Relaxed structures from a DFT study of C on Se's site in free-standing monolayer InSe

They can include metastable forms and reference structures, such as a clean host or a free molecule. Learned potentials proposed many of the starting structures, and made any amorphous part.

A slab (CIn72Se71, charge -2), relaxed in r2SCAN+rVV10:
144
Lattice="24.0428 0 0 -12.0214 20.8217 0 0 0 21" pbc="T T F"
Se 3.989 2.309 7.806
Se 8.01 2.316 7.827
Se 12.022 2.317 7.831
Se 16.035 2.316 7.826
Se 20.056 2.309 7.806
Se -1.989 5.77 7.804
Se 1.991 5.771 7.805
Se 5.998 5.776 7.829
Se 10.014 5.784 7.829
Se 14.029 5.784 7.828
Se 18.046 5.776 7.83
Se -4.005 9.248 7.825
Se 0.001 9.249 7.831
Se 4.007 9.249 7.826
Se 8.013 9.25 7.828
Se 12.022 9.254 7.828
Se 16.031 9.251 7.827
Se -6.013 12.722 7.828
Se -2.003 12.724 7.825
Se 2.005 12.724 7.826
Se 6.014 12.723 7.83
Se 10.02 12.727 7.827
Se 14.024 12.727 7.826
Se -8.018 16.198 7.825
Se -4.008 16.195 7.825
Se 0.001 16.195 7.829
Se 4.009 16.195 7.826
Se 8.019 16.198 7.825
Se 12.022 16.21 7.83
Se -10.022 19.683 7.804
Se -6.015 19.668 7.83
Se -2.003 19.666 7.826
Se 2.005 19.666 7.826
Se 6.016 19.668 7.832
Se 10.023 19.683 7.804
Se 0.001 2.314 7.935
In 3.971 0.019 9.103
In 8 0.002 9.099
In 12.022 0 9.099
In 16.043 0.003 9.1
In 20.072 0.02 9.104
In 5.958 3.443 9.096
In 18.087 3.442 9.095
In 10.005 3.465 9.101
In 14.04 3.465 9.101
In -3.955 6.908 9.096
In 0 6.9 9.103
In 3.957 6.908 9.095
In 7.991 6.927 9.099
In 12.022 6.935 9.1
In 16.053 6.927 9.099
In -5.998 10.402 9.099
In -1.998 10.398 9.098
In 1.999 10.398 9.099
In 6 10.402 9.101
In 10.014 10.413 9.099
In 14.031 10.414 9.099
In -8.015 13.895 9.099
In -4.007 13.881 9.097
In 0.001 13.876 9.099
In 4.008 13.881 9.099
In 8.017 13.896 9.101
In 12.022 13.907 9.098
In -10.019 17.411 9.095
In -6.02 17.363 9.098
In -2.008 17.354 9.099
In 2.009 17.354 9.1
In 6.021 17.362 9.099
In 10.02 17.411 9.095
In -2.009 3.476 9.268
In 2.011 3.476 9.267
In 12.021 20.81 9.267
In 3.966 0.024 11.901
In 7.998 0.005 11.883
In 12.022 0.001 11.883
In 16.045 0.006 11.884
In 20.079 0.023 11.902
In 5.928 3.447 11.882
In 18.116 3.446 11.881
In 9.999 3.464 11.884
In 14.045 3.464 11.884
In -3.943 6.881 11.882
In 0.001 6.891 11.902
In 3.945 6.881 11.882
In 7.989 6.926 11.882
In 12.022 6.935 11.883
In 16.055 6.926 11.881
In -5.995 10.398 11.882
In -1.999 10.394 11.882
In 2.001 10.394 11.883
In 5.996 10.398 11.884
In 10.013 10.414 11.882
In 14.031 10.414 11.882
In -8.017 13.901 11.881
In -4.007 13.881 11.881
In 0.001 13.874 11.884
In 4.008 13.88 11.883
In 8.019 13.902 11.883
In 12.022 13.91 11.88
In -10.037 17.437 11.882
In -6.022 17.363 11.882
In -2.008 17.355 11.884
In 2.01 17.355 11.885
In 6.024 17.362 11.883
In 10.039 17.437 11.881
In 0.002 0.357 12.089
In -1.691 3.295 12.091
In 1.692 3.294 12.09
C 0.001 2.312 12.991
Se 7.994 2.32 13.148
Se 16.05 2.321 13.149
Se 18.049 5.775 13.149
Se -4.003 9.234 13.147
Se 4.004 9.233 13.148
Se -6.014 12.723 13.149
Se -8.029 16.208 13.146
Se 8.032 16.209 13.148
Se 12.022 16.213 13.147
Se 3.981 2.306 13.192
Se 12.022 2.318 13.151
Se 20.063 2.307 13.192
Se -1.984 5.768 13.196
Se 1.985 5.767 13.195
Se 5.995 5.775 13.15
Se 10.013 5.785 13.153
Se 14.031 5.785 13.153
Se 8.013 9.249 13.153
Se 16.031 9.25 13.152
Se 0 9.254 13.152
Se 12.022 9.255 13.152
Se -2.005 12.722 13.154
Se 2.006 12.722 13.155
Se 6.016 12.723 13.15
Se 10.022 12.729 13.152
Se 14.023 12.728 13.152
Se -4.01 16.194 13.154
Se 0.001 16.195 13.153
Se 4.012 16.194 13.155
Se -10.023 19.69 13.194
Se -6.01 19.665 13.152
Se -2.005 19.668 13.155
Se 2.005 19.668 13.155
Se 6.012 19.665 13.151
Se 10.025 19.69 13.193

A slab (CIn72Se71, charge -2, net moment 2 μB), relaxed in r2SCAN+rVV10:
144
Lattice="24.0428 0 0 -12.0214 20.8217 0 0 0 21" pbc="T T F"
Se 3.999 2.314 7.814
Se 8.01 2.317 7.846
Se 12.022 2.317 7.847
Se 16.033 2.317 7.846
Se 20.045 2.314 7.814
Se -1.999 5.776 7.814
Se 2 5.776 7.814
Se 6.004 5.78 7.846
Se 10.016 5.785 7.847
Se 14.027 5.785 7.848
Se 18.039 5.78 7.846
Se -4.008 9.249 7.846
Se 0 9.248 7.841
Se 4.009 9.249 7.846
Se 8.014 9.252 7.848
Se 12.022 9.254 7.85
Se 16.029 9.252 7.848
Se -6.013 12.723 7.847
Se -2.004 12.723 7.841
Se 2.005 12.723 7.841
Se 6.014 12.723 7.847
Se 10.02 12.726 7.848
Se 14.024 12.726 7.848
Se -8.019 16.197 7.846
Se -4.008 16.195 7.841
Se 0 16.195 7.844
Se 4.009 16.195 7.841
Se 8.02 16.197 7.846
Se 12.022 16.203 7.846
Se -10.022 19.673 7.814
Se -6.015 19.668 7.841
Se -2.004 19.667 7.841
Se 2.005 19.667 7.841
Se 6.016 19.668 7.841
Se 10.023 19.673 7.814
Se 0 2.314 7.855
In 3.983 0.014 9.106
In 8.006 0.001 9.115
In 12.022 0 9.117
In 16.037 0.001 9.115
In 20.06 0.014 9.106
In 5.978 3.455 9.113
In 10.012 3.469 9.122
In 14.032 3.469 9.122
In 18.066 3.455 9.113
In -3.977 6.92 9.113
In 0 6.913 9.106
In 3.977 6.92 9.113
In 8.003 6.934 9.12
In 12.022 6.938 9.123
In 16.041 6.934 9.12
In -6.005 10.406 9.122
In -2 10.403 9.115
In 2.001 10.403 9.115
In 6.006 10.406 9.122
In 10.016 10.412 9.123
In 14.028 10.413 9.123
In -8.016 13.888 9.122
In -4.007 13.881 9.117
In 0 13.878 9.116
In 4.008 13.881 9.117
In 8.016 13.888 9.122
In 12.022 13.895 9.12
In -10.021 17.388 9.113
In -6.015 17.359 9.115
In -2.006 17.353 9.116
In 2.007 17.353 9.116
In 6.016 17.359 9.115
In 10.021 17.388 9.113
In 0 0 9.174
In -2.003 3.471 9.174
In 2.004 3.471 9.173
In 3.979 0.017 11.901
In 8.003 0.004 11.902
In 12.022 0.001 11.905
In 16.041 0.004 11.902
In 20.065 0.017 11.901
In 5.951 3.456 11.901
In 10.005 3.467 11.909
In 14.039 3.467 11.909
In 18.093 3.456 11.902
In -3.964 6.896 11.901
In 0 6.908 11.901
In 3.965 6.896 11.902
In 7.999 6.932 11.908
In 12.022 6.937 11.911
In 16.044 6.932 11.908
In -6.001 10.401 11.91
In -2 10.399 11.902
In 2.001 10.399 11.902
In 6.001 10.401 11.909
In 10.015 10.413 11.911
In 14.029 10.413 11.911
In -8.017 13.895 11.91
In -4.007 13.881 11.905
In 0 13.877 11.905
In 4.008 13.881 11.905
In 8.018 13.895 11.91
In 12.022 13.899 11.908
In -10.035 17.411 11.901
In -6.019 17.36 11.902
In -2.007 17.354 11.905
In 2.008 17.354 11.905
In 6.02 17.36 11.902
In 10.036 17.411 11.902
In 0 0.223 11.979
In -1.81 3.359 11.979
In 1.811 3.359 11.978
C 0.001 2.314 12.51
Se 3.965 2.313 13.186
Se 7.991 2.319 13.17
Se 12.022 2.316 13.178
Se 16.052 2.319 13.17
Se 20.078 2.313 13.186
Se -1.981 5.748 13.186
Se 1.982 5.748 13.186
Se 5.996 5.776 13.174
Se 10.013 5.784 13.183
Se 14.03 5.784 13.183
Se 18.047 5.776 13.174
Se -3.999 9.232 13.17
Se 0 9.242 13.17
Se 4 9.232 13.17
Se 8.012 9.25 13.183
Se 12.022 9.254 13.184
Se 16.032 9.25 13.183
Se -6.012 12.724 13.179
Se -2.004 12.719 13.178
Se 2.005 12.719 13.178
Se 6.013 12.724 13.179
Se 10.02 12.729 13.183
Se 14.023 12.729 13.183
Se -8.03 16.213 13.17
Se -4.012 16.197 13.178
Se 0 16.195 13.176
Se 4.013 16.197 13.178
Se 8.03 16.213 13.17
Se 12.022 16.212 13.174
Se -10.038 19.702 13.186
Se -6.021 19.672 13.17
Se -2.007 19.669 13.178
Se 2.008 19.669 13.178
Se 6.022 19.672 13.17
Se 10.039 19.702 13.186

A slab (CIn72Se71, charge +2), relaxed in HSE06:
144
Lattice="24.2335 0 0 -12.1167 20.9868 0 0 0 21" pbc="T T F"
Se 0.059 2.188 7.449
Se 19.909 2.209 7.539
Se 10.038 19.654 7.513
Se -9.971 19.722 7.707
Se 5.951 19.733 7.705
Se 16.048 2.329 7.811
Se 18.125 5.898 7.822
Se 8.037 16.231 7.833
Se 12.137 16.252 7.821
In 22.103 3.381 7.859
Se 14.08 5.838 7.935
Se 10.079 12.772 7.93
Se 14.145 12.799 7.926
Se -8.03 16.277 7.907
Se 3.987 16.252 7.89
Se -6.051 19.828 7.944
Se 1.952 19.796 7.883
Se 12.019 2.335 7.962
Se 10.027 5.815 8.029
Se -4.025 9.32 7.988
Se 0.001 9.269 8.049
Se 8.031 9.274 8.037
Se 12.088 9.31 7.971
Se 16.145 9.342 7.95
Se 6.019 12.738 7.978
Se -6.043 12.804 7.954
Se -2.014 12.784 7.998
Se 2.001 12.756 8.009
Se -4.029 16.304 7.954
Se -0.025 16.288 7.953
Se -2.067 19.824 7.978
Se 7.928 2.345 8.085
Se 5.977 5.782 8.119
Se -2.011 5.888 8.132
Se 3.979 9.194 8.128
Se 1.934 5.589 8.418
Se 3.727 2.381 8.458
In 12.073 20.741 8.747
In 8.057 20.806 8.826
In 18.046 3.546 8.992
In 10.083 17.419 8.997
In 6.025 17.438 9.066
In 14.147 17.44 9.07
In 4.007 20.959 9.05
In 14.067 3.494 9.164
In 12.074 6.992 9.235
In 16.093 7.012 9.172
In 20.038 7.016 9.228
In 10.075 10.472 9.237
In 14.111 10.491 9.209
In 18.161 10.497 9.223
In 8.058 13.939 9.173
In -4.039 13.981 9.223
In -0.003 13.978 9.244
In 4.027 13.961 9.219
In 12.109 13.955 9.152
In 16.158 13.965 9.193
In -6.048 17.478 9.19
In -2.025 17.479 9.218
In 2.005 17.47 9.164
In -8.105 20.855 9.223
In -0.026 20.976 9.198
In 10.022 3.484 9.276
In 8.038 6.97 9.325
In 6.027 10.446 9.297
In -2.02 10.483 9.282
In 2.004 10.476 9.329
In -4.069 20.968 9.274
In 5.969 3.5 9.434
In 1.412 3.216 9.488
In 4.035 6.918 9.466
In 0.062 7.067 9.451
In 0.171 0.312 11.466
C 0.44 2.623 11.467
In 8.19 20.954 11.604
In 16.219 0.014 11.846
In 18.217 3.589 11.778
In 10.18 17.61 11.801
In 6.107 17.536 11.866
In -10.117 17.562 11.874
In 12.157 0.002 11.996
In -1.453 3.541 12.019
In 14.182 3.501 11.965
In 12.126 7.005 12.036
In 16.149 7.009 11.98
In 20.159 7.009 12.017
In -6.062 10.509 12.027
In 10.111 10.521 12.038
In 14.13 10.513 12.011
In -8.089 14.018 11.994
In -4.038 14.004 12.023
In 0.02 14.019 12.044
In 4.075 14.037 12.018
In 8.117 14.049 11.972
In 12.122 14.022 11.953
In -6.041 17.493 11.996
In -1.999 17.495 12.019
In 2.057 17.511 11.965
In -8.027 20.893 12.013
In 10.129 3.493 12.078
In 8.109 7.015 12.132
In -2.005 10.523 12.085
In 2.042 10.546 12.133
In 6.085 10.535 12.099
In -4.018 20.975 12.076
In 6.142 3.557 12.215
In 0.059 7.13 12.231
In 4.139 7.028 12.255
Se 20.521 2.423 12.616
In 1.987 3.458 12.735
Se 10.305 20.086 12.853
Se 6.22 19.93 13.024
Se -10.254 19.98 13.046
Se 16.309 2.345 13.103
Se 12.11 16.408 13.131
Se 8.171 16.46 13.107
Se -1.975 5.771 13.225
Se 14.17 5.816 13.246
Se 18.181 5.782 13.22
Se 10.118 12.881 13.245
Se 14.124 12.86 13.243
Se -8.13 16.394 13.192
Se 4.121 16.406 13.203
Se 2.125 19.862 13.186
Se 12.196 2.329 13.262
Se 10.141 5.826 13.334
Se -4.032 9.305 13.293
Se 12.131 9.34 13.284
Se 16.157 9.321 13.256
Se 8.108 9.366 13.342
Se -6.071 12.845 13.267
Se -2.016 12.859 13.302
Se 2.058 12.899 13.318
Se 6.107 12.905 13.279
Se -4.033 16.336 13.269
Se 0.047 16.364 13.263
Se -6.041 19.793 13.331
Se -1.966 19.824 13.282
Se 4.111 2.229 13.411
Se 8.135 2.303 13.384
Se 0.007 9.429 13.449
Se 4.061 9.39 13.412
Se 6.13 5.854 13.507
Se 2.036 5.904 13.551

A slab (CIn72Se71, charge +2), relaxed in HSE06:
144
Lattice="24.2335 0 0 -12.1167 20.9868 0 0 0 21" pbc="T T F"
Se 0.147 2.349 7.457
Se 2.131 5.96 7.517
Se -2.059 6.132 7.535
Se 4.184 2.27 7.704
Se 0.02 9.459 7.701
In -1.987 3.643 7.849
Se 6.128 5.844 7.82
Se 18.088 5.835 7.819
Se -4.093 9.418 7.806
Se 4.096 9.406 7.83
Se 8.137 2.311 7.907
Se 12.137 2.326 7.95
Se 10.12 5.832 7.924
Se 14.114 5.828 7.945
Se 8.111 9.366 7.927
Se 16.117 9.368 7.929
Se -2.034 12.893 7.877
Se 2.052 12.902 7.886
Se 0.014 16.358 7.948
Se -6.066 19.809 7.941
Se 16.163 2.32 7.985
Se 12.113 9.357 7.967
Se -6.113 12.906 7.955
Se 6.112 12.899 7.975
Se 10.116 12.889 8.034
Se 14.109 12.891 8.024
Se -4.069 16.36 7.974
Se 4.087 16.369 8.006
Se -2.002 19.819 7.95
Se 2.053 19.833 7.992
Se 6.106 19.844 8.045
Se 20.131 2.285 8.091
Se -8.169 16.445 8.08
Se 8.16 16.438 8.123
Se 12.113 16.417 8.114
Se 10.259 20.016 8.425
Se -10.3 20.066 8.464
In 2.208 3.654 8.75
In 0.14 7.099 8.826
In 4.091 7.041 8.997
In 20.086 7.08 8.987
In -2.014 10.532 9.044
In 6.102 3.509 9.07
In 2.043 10.543 9.061
In 12.121 0.002 9.218
In 4.138 0.089 9.223
In 10.117 3.505 9.192
In 14.121 3.505 9.219
In 18.08 3.615 9.219
In 8.102 7.017 9.151
In 12.103 7.015 9.206
In 16.106 7.038 9.167
In 6.09 10.533 9.17
In 10.101 10.52 9.234
In 14.114 10.529 9.23
In -6.093 10.552 9.156
In -4.047 14.016 9.191
In 0.006 14.01 9.159
In 4.056 14.013 9.215
In -2.017 17.495 9.213
In 2.025 17.495 9.239
In -4.028 20.979 9.188
In 16.159 0.001 9.276
In 8.101 14.039 9.294
In 12.115 14.037 9.321
In -8.107 14.06 9.269
In -6.061 17.521 9.27
In 6.063 17.507 9.327
In 14.085 17.56 9.432
In 8.038 20.905 9.443
In -0.062 0.663 9.497
In 10.158 17.528 9.463
C -0.031 1.805 11.476
In 1.836 3.189 11.47
In 0.082 6.913 11.605
In 3.975 6.864 11.8
In 20.136 6.911 11.774
In -2.002 10.429 11.841
In 5.982 3.476 11.875
In 2.001 10.426 11.862
In 4.146 0.001 12.014
In 22.467 2.989 12.04
In 10.066 3.491 11.992
In 14.118 3.49 12.023
In 18.149 3.517 12.009
In 8.052 6.972 11.952
In 12.094 6.987 12.008
In 16.137 6.991 11.975
In 6.025 10.428 11.97
In 18.192 10.449 11.958
In 10.078 10.465 12.035
In 14.13 10.477 12.031
In -0.004 13.945 11.96
In 4.015 13.934 12.014
In -4.023 13.952 11.99
In -2.017 17.465 12.014
In 2.002 17.456 12.039
In -4.036 20.965 11.993
In -0.013 20.976 12.018
In 8.052 13.945 12.096
In -8.06 13.963 12.072
In 12.113 13.952 12.128
In 6.023 17.441 12.131
In -6.041 17.473 12.072
In 4.018 20.955 12.079
In 14.124 17.382 12.212
In 7.987 20.873 12.225
In 10.116 17.381 12.252
Se -1.936 5.505 12.627
In 0.019 0.043 12.739
Se 1.894 5.517 12.851
Se -0.016 9.133 13.022
Se 3.823 2.385 13.052
Se 5.98 5.791 13.131
Se -3.976 9.186 13.097
Se 3.964 9.178 13.107
Se 7.989 2.338 13.189
Se 20.266 2.322 13.231
Se 10.059 5.82 13.241
Se 18.217 5.844 13.212
Se 8.037 9.279 13.243
Se 16.182 9.302 13.24
Se -2.006 12.711 13.18
Se 1.985 12.711 13.198
Se 12.092 2.329 13.264
Se 16.179 2.334 13.284
Se 14.141 5.829 13.252
Se 12.111 9.306 13.28
Se 6.011 12.74 13.276
Se -6.019 12.755 13.256
Se 10.077 12.777 13.337
Se 14.159 12.786 13.328
Se -4.018 16.272 13.276
Se -0.015 16.259 13.259
Se 3.992 16.251 13.314
Se -6.026 19.815 13.329
Se -2.029 19.806 13.266
Se 1.989 19.798 13.298
Se -8.026 16.283 13.38
Se 8.032 16.269 13.411
Se -9.971 19.803 13.409
Se 5.973 19.762 13.444
Se 12.128 16.245 13.506
Se 10.036 19.766 13.543

A slab (CIn72Se71, charge +1, net moment 1 μB), relaxed in HSE06:
144
Lattice="24.2335 0 0 -12.1167 20.9868 0 0 0 21" pbc="T T F"
Se -0.064 2.231 7.512
Se 10.004 19.673 7.543
Se 20.016 2.276 7.662
Se -9.986 19.739 7.707
Se 5.956 19.752 7.732
Se 16.058 2.33 7.827
Se 18.135 5.873 7.828
Se 8.033 16.242 7.841
Se 12.126 16.267 7.828
Se 14.088 5.835 7.933
Se -2.011 5.94 7.924
Se 16.143 9.339 7.932
Se -4.037 9.353 7.93
Se -6.054 12.818 7.934
Se 10.077 12.78 7.924
Se 14.138 12.804 7.919
Se -8.042 16.289 7.901
Se -4.034 16.316 7.94
Se -0.023 16.303 7.94
Se 3.992 16.268 7.891
Se -6.053 19.829 7.938
Se 1.957 19.805 7.893
Se 12.029 2.338 7.963
Se 10.034 5.818 8.018
Se 0.011 9.306 7.979
Se 8.035 9.279 8.02
Se 12.089 9.312 7.961
Se 6.02 12.746 7.965
Se -2.016 12.81 7.96
Se 2.007 12.774 7.983
Se -2.063 19.83 7.97
Se 7.943 2.348 8.068
Se 5.98 5.786 8.095
Se 3.982 9.199 8.091
Se 3.77 2.375 8.365
Se 1.932 5.568 8.383
In 22.122 3.425 8.601
In 12.051 20.8 8.734
In 8.044 20.87 8.872
In 18.081 3.516 9.02
In 10.074 17.45 9.009
In 20.116 7.02 9.143
In 12.106 13.969 9.146
In 6.028 17.459 9.075
In 14.137 17.467 9.067
In 4.012 20.97 9.071
In 14.083 3.494 9.167
In 12.084 6.99 9.225
In 16.123 7.001 9.157
In -2.018 10.489 9.218
In 10.076 10.476 9.223
In 14.118 10.489 9.194
In 18.164 10.5 9.193
In 8.055 13.949 9.167
In -4.043 13.987 9.197
In -0.004 13.984 9.215
In 4.027 13.969 9.203
In 16.153 13.976 9.18
In -6.056 17.483 9.181
In -2.027 17.485 9.206
In 2.006 17.477 9.163
In -8.111 20.877 9.205
In -0.025 20.982 9.198
In 10.028 3.487 9.265
In -0.014 7.048 9.318
In 8.033 6.97 9.303
In 6.02 10.444 9.271
In 1.999 10.476 9.285
In -4.07 20.974 9.26
In 1.453 3.15 9.447
In 5.963 3.495 9.399
In 4.001 6.906 9.417
C 0.469 2.59 11.428
In 0.173 0.303 11.463
In -1.565 3.498 11.59
In 8.169 20.971 11.656
In 18.255 3.538 11.806
In 10.173 17.626 11.81
In 16.215 0.014 11.87
In 20.199 6.978 11.934
In 12.121 14.026 11.946
In 6.099 17.535 11.874
In -10.119 17.568 11.871
In 12.15 0.003 11.996
In 14.191 3.497 11.968
In 12.133 7.001 12.024
In 16.171 6.996 11.96
In -6.052 10.494 11.994
In -2.01 10.511 12.022
In 10.11 10.519 12.023
In 14.138 10.508 11.995
In -8.088 14.016 11.979
In -4.041 14.002 11.996
In 0.012 14.012 12.015
In 4.065 14.028 12.001
In 8.112 14.051 11.965
In -6.051 17.498 11.984
In -2.006 17.496 12.006
In 2.05 17.508 11.962
In -8.047 20.926 12
In 10.123 3.494 12.066
In 8.101 7.012 12.108
In 0.02 7.097 12.102
In 2.024 10.526 12.087
In 6.075 10.53 12.071
In -4.027 20.98 12.061
In 6.113 3.552 12.183
In 4.116 7.022 12.204
Se 20.513 2.398 12.711
In 1.928 3.471 12.719
Se 10.302 20.075 12.875
Se 16.295 2.341 13.127
Se -1.97 5.666 13.051
Se 12.11 16.404 13.128
Se 8.166 16.451 13.11
Se 6.195 19.906 13.059
Se -10.245 19.97 13.051
Se 14.177 5.821 13.235
Se 18.211 5.788 13.179
Se -4.023 9.282 13.232
Se 16.165 9.317 13.233
Se -6.068 12.835 13.239
Se 10.116 12.878 13.234
Se 14.125 12.855 13.228
Se -8.13 16.387 13.183
Se 0.035 16.353 13.247
Se 4.106 16.39 13.198
Se 2.106 19.853 13.191
Se 12.186 2.332 13.256
Se 10.136 5.831 13.316
Se 12.132 9.341 13.267
Se 8.101 9.365 13.317
Se -2.021 12.844 13.261
Se 2.044 12.88 13.286
Se 6.1 12.897 13.261
Se -4.04 16.332 13.25
Se -6.053 19.802 13.306
Se -1.979 19.823 13.272
Se 4.091 2.253 13.398
Se 8.12 2.31 13.359
Se -0.012 9.391 13.371
Se 4.05 9.386 13.371
Se 2.005 5.931 13.488
Se 6.115 5.856 13.466

A slab (CIn72Se71, charge +1, net moment 1 μB), relaxed in HSE06:
144
Lattice="24.2335 0 0 -12.1167 20.9868 0 0 0 21" pbc="T T F"
In 22.138 3.552 7.223
Se 0.249 2.307 7.395
Se 2.138 5.984 7.595
Se -2.048 6.182 7.571
Se 4.214 2.279 7.802
Se 0.036 9.486 7.822
Se 6.142 5.853 7.944
Se -4.098 9.414 7.95
Se 8.177 2.318 8.043
Se 4.105 9.419 7.962
Se -2.022 12.909 8.018
Se 2.071 12.929 8.036
Se 18.13 5.738 8.063
Se 10.147 5.833 8.085
Se 12.128 9.346 8.133
Se 16.139 9.336 8.109
Se 8.123 9.37 8.076
Se -6.105 12.9 8.106
Se 6.119 12.912 8.13
Se -4.046 16.365 8.115
Se 0.042 16.382 8.115
Se -6.037 19.807 8.053
Se -1.966 19.833 8.113
Se 12.204 2.334 8.151
Se 14.155 5.811 8.156
Se 10.118 12.888 8.188
Se 14.119 12.876 8.178
Se -8.154 16.43 8.201
Se 4.115 16.41 8.197
Se 2.108 19.865 8.223
Se 16.297 2.329 8.262
Se 12.106 16.41 8.256
Se 8.155 16.456 8.306
Se 6.161 19.933 8.307
Se -10.294 20.033 8.484
Se 10.197 20.031 8.532
In 2.148 3.634 8.77
In 0.087 7.066 8.884
In -4.045 7.035 9.104
In 4.07 7.031 9.099
In 6.107 3.508 9.179
In -2.007 10.525 9.159
In 2.042 10.549 9.19
In 8.096 -0.001 9.319
In 4.113 0.081 9.284
In 10.145 3.505 9.349
In 8.105 7.013 9.289
In -6.066 10.543 9.315
In 6.09 10.534 9.311
In -4.037 14.019 9.332
In 0.016 14.019 9.306
In 12.143 0.009 9.413
Se 20.673 2.596 9.364
In 14.194 3.495 9.438
In 12.127 7.007 9.38
In 16.167 7.012 9.366
In 10.11 10.518 9.387
In 14.136 10.515 9.39
In 4.069 14.032 9.374
In -8.096 14.061 9.413
In -6.054 17.527 9.389
In -2.004 17.504 9.368
In 2.044 17.51 9.431
In -0.061 0.724 9.457
In 8.107 14.048 9.452
In 12.123 14.037 9.465
In -10.135 17.587 9.526
In 6.088 17.557 9.526
In 16.199 0.023 9.556
In 10.175 17.572 9.604
In 18.111 3.644 9.653
In 8.093 20.893 9.793
C -0.14 1.816 11.438
In 1.718 3.193 11.495
In 22.19 2.947 11.66
In 0.012 6.868 11.663
In 3.929 6.841 11.898
In 20.182 6.88 11.899
In 5.94 3.472 11.977
In -2.007 10.42 11.956
In 1.983 10.405 11.985
In 4.09 0.006 12.075
In 10.048 3.49 12.148
In 8.034 6.964 12.089
In -6.028 10.446 12.113
In 6.014 10.42 12.108
In -0.008 13.94 12.105
In -4.025 13.955 12.13
In -4.063 20.973 12.124
In 14.132 3.479 12.246
In 12.099 6.984 12.179
In 16.179 6.98 12.176
In 10.078 10.463 12.187
In 14.141 10.476 12.19
In 4.009 13.926 12.171
In -8.06 13.977 12.214
In -6.055 17.487 12.191
In -2.026 17.469 12.168
In 1.996 17.451 12.229
In -0.028 20.977 12.21
In 8.055 13.948 12.251
In 12.116 13.959 12.268
In 14.112 17.418 12.308
In 6.018 17.455 12.331
In 18.147 3.492 12.428
In 10.124 17.429 12.399
In 4.016 20.96 12.361
In 7.98 20.841 12.567
In -0.062 0.12 12.748
Se -1.963 5.401 12.674
Se 1.849 5.504 12.922
Se 3.75 2.394 13.084
Se -0.032 9.095 13.114
Se 5.948 5.785 13.239
Se -3.965 9.18 13.226
Se 3.952 9.158 13.221
Se 7.952 2.345 13.315
Se -2.01 12.704 13.312
Se 1.978 12.693 13.337
Se 12.064 2.335 13.444
Se 10.045 5.823 13.391
Se 14.145 5.839 13.436
Se 18.26 5.906 13.449
Se 8.03 9.274 13.381
Se 12.112 9.311 13.437
Se 16.189 9.315 13.406
Se 6.012 12.732 13.423
Se -6.02 12.766 13.4
Se -0.033 16.249 13.419
Se -4.037 16.281 13.411
Se -6.076 19.836 13.425
Se -2.066 19.809 13.42
Se 20.32 2.315 13.463
Se 10.083 12.777 13.486
Se 14.161 12.794 13.472
Se 3.986 16.232 13.49
Se -8.044 16.309 13.498
Se 1.954 19.781 13.507
Se -10.045 19.854 13.458
Se 16.113 2.317 13.613
Se 8.052 16.274 13.561
Se 12.139 16.256 13.622
Se 5.935 19.721 13.733
Se 10.093 19.753 13.777
